Relaxed structures: Pbam Pb3O4(100) on Pm-3m BaSnO3(110)

2 cells of Pb3O4(100) on 3 of BaSnO3(110), with [001] along [1-11]; the film is strained by +3.8% and +2.2% in the plane and −1.7% along its normal. The learned potential PET-MAD placed the film on the substrate, for up to three pairs of terminations. DFT then relaxed up to 6 Å on each side of the interface, with the rest of the substrate held and the rest of the film rigid, and the same atoms of each slab alone.

The interface (21 Ba, 119 O, 42 Pb and 21 Sn atoms), relaxed in r2SCAN+rVV10:
203
Lattice="4.1233 5.8312 0 -8.2465 5.8312 0 0 0 57.6" pbc="T T F"
O -6.184 4.471 7.252
O -2.061 4.47 7.252
O 2.063 4.471 7.252
Ba -4.122 5.684 8.261
Ba 0.001 5.684 8.261
Ba -4.122 11.515 8.261
O 0.001 2.621 8.404
O -4.122 8.452 8.404
O 0.001 8.452 8.404
Sn -2.06 2.974 8.502
Sn 2.063 2.974 8.502
Sn -2.06 8.805 8.502
O -6.185 7.136 9.7
O -2.061 7.136 9.7
O 2.062 7.136 9.7
O -2.065 4.23 10.073
O 2.058 4.23 10.073
O -2.065 10.061 10.073
O -0.001 0.017 11.332
Sn -6.185 5.826 11.336
O -4.124 5.848 11.332
Sn -2.062 5.826 11.336
O -0.001 5.848 11.332
Sn 2.061 5.826 11.336
Ba -0.002 2.889 11.382
Ba -4.126 8.72 11.382
Ba -0.003 8.72 11.382
O -2.062 1.458 12.805
O -6.185 4.373 12.805
O -2.062 4.373 12.805
O 2.062 4.373 12.805
O -6.185 7.289 12.805
O -2.062 7.289 12.805
Ba 0 0 14.262
O -4.123 2.916 14.262
Sn -2.062 2.916 14.262
O 0 2.916 14.262
Sn 2.062 2.916 14.262
Ba -4.123 5.831 14.262
Ba 0 5.831 14.262
O -4.123 8.747 14.262
Sn -2.062 8.747 14.262
O -2.062 1.458 15.72
O -6.185 4.373 15.72
O -2.062 4.373 15.72
O 2.062 4.373 15.72
O -6.185 7.289 15.72
O -2.062 7.289 15.72
O 0 0 17.178
Ba -4.123 2.916 17.178
Ba 0 2.916 17.178
Sn -6.185 5.831 17.178
O -4.123 5.831 17.178
Sn -2.062 5.831 17.178
O 0 5.831 17.178
Sn 2.062 5.831 17.178
Ba -4.123 8.747 17.178
O -2.062 1.458 18.636
O -6.185 4.373 18.636
O -2.062 4.373 18.636
O 2.062 4.373 18.636
O -6.185 7.289 18.636
O -2.062 7.289 18.636
Ba 0 0 20.093
O -4.123 2.916 20.093
Sn -2.062 2.916 20.093
O 0 2.916 20.093
Sn 2.062 2.916 20.093
Ba -4.123 5.831 20.093
Ba 0 5.831 20.093
O -4.123 8.747 20.093
Sn -2.062 8.747 20.093
O -2.062 1.458 21.551
O -6.185 4.373 21.551
O -2.062 4.373 21.551
O 2.062 4.373 21.551
O -6.185 7.289 21.551
O -2.062 7.289 21.551
Ba 0.032 2.89 22.995
Sn -6.172 5.825 23.027
Sn -2.066 5.843 22.991
Sn 2.052 5.824 23.007
O -4.114 5.856 22.979
O -0.006 5.857 22.993
Ba -4.13 8.74 23.004
Ba -0.022 8.74 22.992
O -4.129 11.651 23.015
O -6.066 4.295 24.402
O -2.062 4.326 24.362
O 1.941 4.33 24.397
O -6.2 7.24 24.546
O -2.028 7.214 24.549
O 2.042 7.234 24.57
O -4.135 8.778 25.662
Sn -2.052 2.99 25.844
Ba -4.154 5.811 25.943
Ba -0.037 5.766 25.891
Ba -4.096 11.619 25.879
O -0.009 2.715 25.997
Sn 2.099 2.986 25.975
Sn -2.105 8.722 25.962
O 0.039 8.546 26.085
O -6.302 4.525 27.097
O -1.934 4.41 27.212
O 2.005 4.651 27.176
O -2.402 7.509 27.614
O -5.864 7.667 27.655
O -4.331 5.46 28.546
O 0.125 0.251 28.593
Pb -4.103 7.46 29.116
Pb 0.699 2.254 29.164
Pb -6.352 4.851 29.169
Pb -0.69 7.186 29.239
Pb -2.741 4.145 29.335
Pb 2.418 5.115 29.332
O -4.068 9.458 29.797
O -1.033 9.194 30.152
O -2.493 6.453 30.291
O -5.995 6.792 30.298
O 0.281 6.721 31.617
O -0.539 0.712 31.707
O -1.753 3.794 31.675
O 1.551 3.616 31.764
Pb -1.516 7.983 32.569
Pb -2.078 1.831 32.695
Pb -0.027 4.727 32.697
Pb -3.545 5.077 32.676
Pb -6.794 7.309 32.681
Pb -4.784 10.277 32.779
O -3.646 2.925 33.668
O -1.585 5.841 33.668
O -0.319 2.748 33.785
O 1.743 5.663 33.785
O -4.455 5.665 34.942
O -2.393 8.581 34.942
O -7.773 5.841 35.061
O -5.711 8.757 35.061
Pb -2.631 4.376 35.978
Pb -6.2 4.721 36.038
Pb -0.57 7.292 35.978
Pb -4.138 7.637 36.038
Pb 0.542 2.145 36.1
Pb 2.603 5.061 36.1
O -4.629 3.6 37.016
O -2.567 6.515 37.016
O -5.889 6.696 37.135
O -3.827 9.611 37.135
O -1.762 3.78 38.289
O 0.3 6.695 38.289
O -0.499 0.687 38.408
O 1.562 3.603 38.408
Pb -3.581 5.064 39.323
Pb -1.519 7.979 39.323
Pb -2.073 1.805 39.387
Pb -0.012 4.72 39.387
Pb -6.747 7.295 39.442
Pb -4.686 10.21 39.442
O -3.646 2.925 40.362
O -1.585 5.841 40.362
O -0.319 2.748 40.478
O 1.743 5.663 40.478
O -4.455 5.665 41.635
O -2.393 8.581 41.635
O -7.773 5.841 41.755
O -5.711 8.757 41.755
Pb -2.631 4.376 42.672
Pb -6.2 4.721 42.732
Pb -0.57 7.292 42.672
Pb -4.138 7.637 42.732
Pb 0.542 2.145 42.794
Pb 2.603 5.061 42.794
O -4.629 3.6 43.71
O -2.567 6.515 43.71
O -5.889 6.696 43.829
O -3.827 9.611 43.829
O -1.762 3.78 44.983
O 0.3 6.695 44.983
O -0.499 0.687 45.101
O 1.562 3.603 45.101
Pb -3.585 5.067 46.044
Pb -1.524 7.982 46.044
Pb -2.079 1.814 46.079
Pb -0.017 4.729 46.079
Pb -6.749 7.295 46.108
Pb -4.687 10.21 46.108
O -3.644 2.92 47.065
O -1.582 5.836 47.065
O -0.313 2.748 47.173
O 1.749 5.663 47.173
O -4.452 5.672 48.315
O -2.39 8.588 48.315
O -7.892 5.916 48.418
O -5.83 8.831 48.418
Pb 0.495 2.172 49.4
Pb -2.828 4.517 49.445
Pb 2.557 5.087 49.4
Pb -0.766 7.433 49.445
Pb -6.295 4.788 49.468
Pb -4.233 7.703 49.468
O -4.725 3.673 50.351
O -2.663 6.589 50.351
O -6.015 6.778 50.355
O -3.954 9.693 50.355

The strained slab of Pbam Pb3O4(100) alone (56 O and 42 Pb atoms), relaxed in r2SCAN+rVV10:
98
Lattice="4.1233 5.8312 0 -8.2465 5.8312 0 0 0 35.84" pbc="T T F"
O -4.334 5.587 6.962
O -7.669 5.756 6.963
O -2.272 8.502 6.961
O -5.607 8.673 6.963
Pb 0.74 1.998 7.878
Pb -2.605 4.365 7.885
Pb -6.108 4.654 7.864
Pb 2.801 4.914 7.878
Pb -0.544 7.281 7.886
Pb -4.046 7.57 7.864
O -4.508 3.524 8.893
O -2.447 6.44 8.893
O -5.889 6.684 9.009
O -3.828 9.6 9.008
O -1.778 3.779 10.145
O 0.283 6.694 10.145
O -0.506 0.687 10.252
O 1.555 3.603 10.252
Pb -2.073 1.797 11.224
Pb -0.012 4.713 11.224
Pb -3.577 5.052 11.19
Pb -1.515 7.967 11.19
Pb -6.761 7.296 11.288
Pb -4.7 10.212 11.287
O -3.652 2.921 12.204
O -1.591 5.836 12.204
O -0.325 2.743 12.321
O 1.737 5.658 12.321
O -4.461 5.66 13.478
O -2.399 8.576 13.478
O -7.779 5.836 13.597
O -5.717 8.752 13.597
Pb -2.637 4.371 14.514
Pb -0.576 7.287 14.514
Pb 0.536 2.141 14.636
Pb -6.206 4.716 14.575
Pb 2.597 5.056 14.636
Pb -4.144 7.632 14.575
O -4.635 3.595 15.552
O -2.573 6.51 15.552
O -5.895 6.691 15.671
O -3.833 9.606 15.671
O -1.768 3.775 16.825
O 0.294 6.69 16.825
O -0.505 0.682 16.944
O 1.556 3.598 16.944
Pb -2.079 1.8 17.923
Pb -0.018 4.715 17.923
Pb -3.587 5.059 17.859
Pb -1.526 7.974 17.859
Pb -6.753 7.29 17.978
Pb -4.692 10.205 17.978
O -3.652 2.921 18.898
O -1.591 5.836 18.898
O -0.325 2.743 19.015
O 1.737 5.658 19.015
O -4.461 5.66 20.172
O -2.399 8.576 20.172
O -7.779 5.836 20.291
O -5.717 8.752 20.291
Pb -2.637 4.371 21.208
Pb -0.576 7.287 21.208
Pb 0.536 2.141 21.33
Pb -6.206 4.716 21.268
Pb 2.597 5.056 21.33
Pb -4.144 7.632 21.268
O -4.635 3.595 22.246
O -2.573 6.51 22.246
O -5.895 6.691 22.365
O -3.833 9.606 22.365
O -1.768 3.775 23.519
O 0.294 6.69 23.519
O -0.505 0.682 23.638
O 1.556 3.598 23.638
Pb -2.085 1.809 24.615
Pb -0.023 4.724 24.615
Pb -3.591 5.062 24.58
Pb -6.755 7.29 24.644
Pb -1.53 7.978 24.58
Pb -4.693 10.206 24.644
O -3.65 2.915 25.601
O -1.589 5.831 25.601
O -0.319 2.743 25.709
O 1.743 5.659 25.709
O -4.458 5.668 26.851
O -2.396 8.583 26.851
O -7.898 5.911 26.954
O -5.837 8.827 26.954
Pb 0.489 2.167 27.936
Pb 2.551 5.083 27.936
Pb -2.834 4.513 27.981
Pb -6.301 4.783 28.004
Pb -0.773 7.428 27.981
Pb -4.239 7.699 28.004
O -4.731 3.668 28.887
O -2.669 6.584 28.887
O -6.022 6.773 28.892
O -3.96 9.689 28.892
